Relaxed structures from a DFT study of the aqueous cleavage of the Si-O bond of Si(OSiH3)3-OH (a cluster model of SiO2) by HF with H3PO4; 3 further explicit waters, its parts already together

They can include metastable forms and fragments. Learned potentials proposed many of the starting structures.

The reactants' complex (1 F, 20 H, 11 O, 1 P and 4 Si atoms, singlet), relaxed in B3LYP-D4 in a continuum of water:
37
pbc="F F F"
Si 1.599 -1.587 -2.539
O 1.185 -0.368 -1.48
Si 1.606 0.164 0.008
O 3.214 0.173 0.152
Si 4.645 0.995 0.131
O 1.021 1.648 0.21
Si 0.082 2.83 0.87
O 0.947 -0.908 1.05
F 0.712 -0.448 3.605
O -2.259 0.369 0.281
P -2.583 -1.122 0.661
O -3.702 -1.675 -0.28
O -1.32 -1.988 0.29
O -2.995 -1.193 2.088
O -1.58 0.112 3.907
O -3.089 -1.39 -2.773
O -1.35 0.678 -2.155
H 1.783 -2.849 -1.786
H 2.851 -1.222 -3.237
H 0.484 -1.71 -3.501
H 5.262 0.855 -1.208
H 5.529 0.402 1.16
H 4.401 2.426 0.428
H 0.954 3.994 1.151
H -0.532 2.349 2.127
H -0.966 3.215 -0.101
H 0.924 -0.733 2.027
H -0.309 -0.191 3.741
H -1.94 0.531 -0.663
H -3.488 -1.616 -1.28
H -0.442 -1.623 0.617
H -1.7 1.058 3.721
H -2.132 -0.371 3.224
H -2.423 -0.666 -2.71
H -2.607 -2.152 -3.13
H -1.379 1.566 -2.544
H -0.403 0.447 -2.06

The products' complex (1 F, 20 H, 11 O, 1 P and 4 Si atoms, singlet), relaxed in B3LYP-D4 in a continuum of water:
37
pbc="F F F"
Si -1.708 3.203 0.383
O -1.855 1.825 1.272
Si -2.225 0.434 1.949
O -3.282 -0.461 1.146
Si -3.918 -1.181 -0.198
O -0.863 -0.398 2.284
Si -0.435 -2.007 2.496
O -0.952 -0.274 -1.017
F -2.912 0.762 3.365
O 1.403 1.208 2.109
P 1.971 0.829 0.678
O 0.965 1.313 -0.418
O 1.965 -0.738 0.674
O 3.297 1.471 0.505
O 4.436 0.94 -1.943
O 2.692 -0.661 -3.307
O 1.203 -1.903 -1.487
H -1.667 2.859 -1.055
H -0.469 3.9 0.79
H -2.883 4.062 0.659
H -3.923 -0.229 -1.331
H -3.141 -2.394 -0.531
H -5.309 -1.559 0.141
H -1.492 -2.654 3.308
H -0.337 -2.67 1.181
H 0.853 -2.021 3.213
H -1.386 0.026 -1.83
H 2.165 -0.066 -3.863
H 0.575 0.721 2.329
H 0.163 0.71 -0.631
H 1.693 -1.222 -0.184
H -0.377 -1.026 -1.288
H 5.274 0.482 -1.78
H 3.321 -0.069 -2.819
H 4.074 1.141 -1.046
H 1.333 -2.862 -1.537
H 1.75 -1.494 -2.219

An intermediate (1 F, 20 H, 11 O, 1 P and 4 Si atoms, singlet), relaxed in B3LYP-D4 in a continuum of water:
37
pbc="F F F"
Si 0.892 2.344 3.584
O 0.495 1.161 2.509
Si 0.503 0.977 0.859
O 0.057 -0.713 1.031
Si 0.288 -1.65 2.377
O 1.94 0.583 0.092
Si 3.155 1.555 -0.487
O -0.854 1.196 -0.149
F 0.848 2.674 0.666
O -1.131 -1.951 -0.833
P -0.761 -1.638 -2.315
O -0.382 -0.111 -2.391
O -1.89 -2.003 -3.224
O 0.531 -2.421 -2.716
O -3.416 0.138 -0.249
O -4.018 -0.844 -2.477
O 2.298 -2.032 -0.875
H 2.284 2.811 3.376
H 0.777 1.748 4.936
H -0.036 3.496 3.482
H 0.057 -3.049 1.939
H 1.671 -1.533 2.894
H -0.678 -1.334 3.455
H 3.752 2.373 0.593
H 2.677 2.428 -1.584
H 4.184 0.631 -1.021
H -0.978 2.122 -0.41
H -4.243 -0.136 -3.108
H -0.626 -1.445 -0.089
H -0.631 0.439 -1.589
H -3.99 0.88 0
H -2.491 0.48 -0.18
H 1.291 -2.289 -2.041
H -3.762 -0.394 -1.552
H -3.172 -1.335 -2.838
H 2.139 -1.139 -0.489
H 3.22 -2.023 -1.175

An intermediate (1 F, 20 H, 11 O, 1 P and 4 Si atoms, singlet), relaxed in B3LYP-D4 in a continuum of water:
37
pbc="F F F"
Si -1.414 2.607 -0.091
O -0.265 1.399 -0.117
Si 1.124 1.188 0.78
O 0.649 -0.644 0.967
Si 0.476 -1.452 2.449
O 1.054 1.203 2.425
Si 1.324 2.267 3.662
O 2.461 0.659 -0.047
F 1.565 2.821 0.681
O -0.329 -1.865 -1.026
P -0.122 -1.422 -2.448
O -0.205 0.156 -2.534
O -1.157 -1.978 -3.462
O 1.238 -1.876 -3.049
O -2.944 -1.41 -0.149
O -3.566 -1.476 -2.799
O 3.152 -1.597 -1.397
H -1.564 3.107 1.293
H -2.676 1.996 -0.562
H -1.019 3.71 -0.996
H -0.636 -0.887 3.236
H 0.149 -2.838 2.045
H 1.753 -1.423 3.184
H 0.401 3.42 3.564
H 2.727 2.743 3.636
H 1.07 1.525 4.917
H 3.036 1.368 -0.374
H -3.858 -0.607 -3.117
H 0.287 -1.135 0.139
H -0.231 0.614 -1.652
H -1.991 -1.549 -0.344
H -2.991 -0.533 0.261
H 2.037 -1.784 -2.396
H -3.468 -1.382 -1.814
H -2.147 -1.763 -3.241
H 2.898 -0.816 -0.843
H 3.183 -2.349 -0.785

An intermediate (1 F, 20 H, 11 O, 1 P and 4 Si atoms, singlet), relaxed in B3LYP-D4 in a continuum of water:
37
pbc="F F F"
Si 2.284 -3.904 1.27
O 1.522 -2.642 0.523
Si 1.078 -1.117 0.933
O -0.442 -0.687 1.343
Si -1.317 -0.374 2.704
O 2.103 0.118 0.529
Si 3.538 0.302 -0.275
O 0.349 -1.048 -0.92
F 1.628 -1.242 2.524
O -0.463 1.308 -1.515
P -1.672 1.903 -0.866
O -2.909 0.941 -0.85
O -2.188 3.205 -1.571
O -1.433 2.354 0.611
O -2.949 2.983 -4.051
O 1.002 2.56 1.392
O -2.436 -1.607 -0.858
H 3.642 -3.507 1.71
H 1.498 -4.371 2.437
H 2.385 -4.994 0.273
H -0.764 0.794 3.428
H -2.708 -0.096 2.287
H -1.304 -1.556 3.601
H 3.831 1.751 -0.315
H 4.614 -0.421 0.442
H 3.413 -0.236 -1.651
H 0.911 -1.422 -1.618
H -3.669 2.339 -4.143
H 0.062 -0.113 -1.206
H -2.719 -0.061 -0.845
H -2.478 3.095 -2.537
H 1.444 1.722 1.14
H -2.238 2.642 -4.618
H -0.459 2.444 0.914
H 1.041 2.587 2.362
H -1.457 -1.641 -0.896
H -2.74 -2.01 -1.686
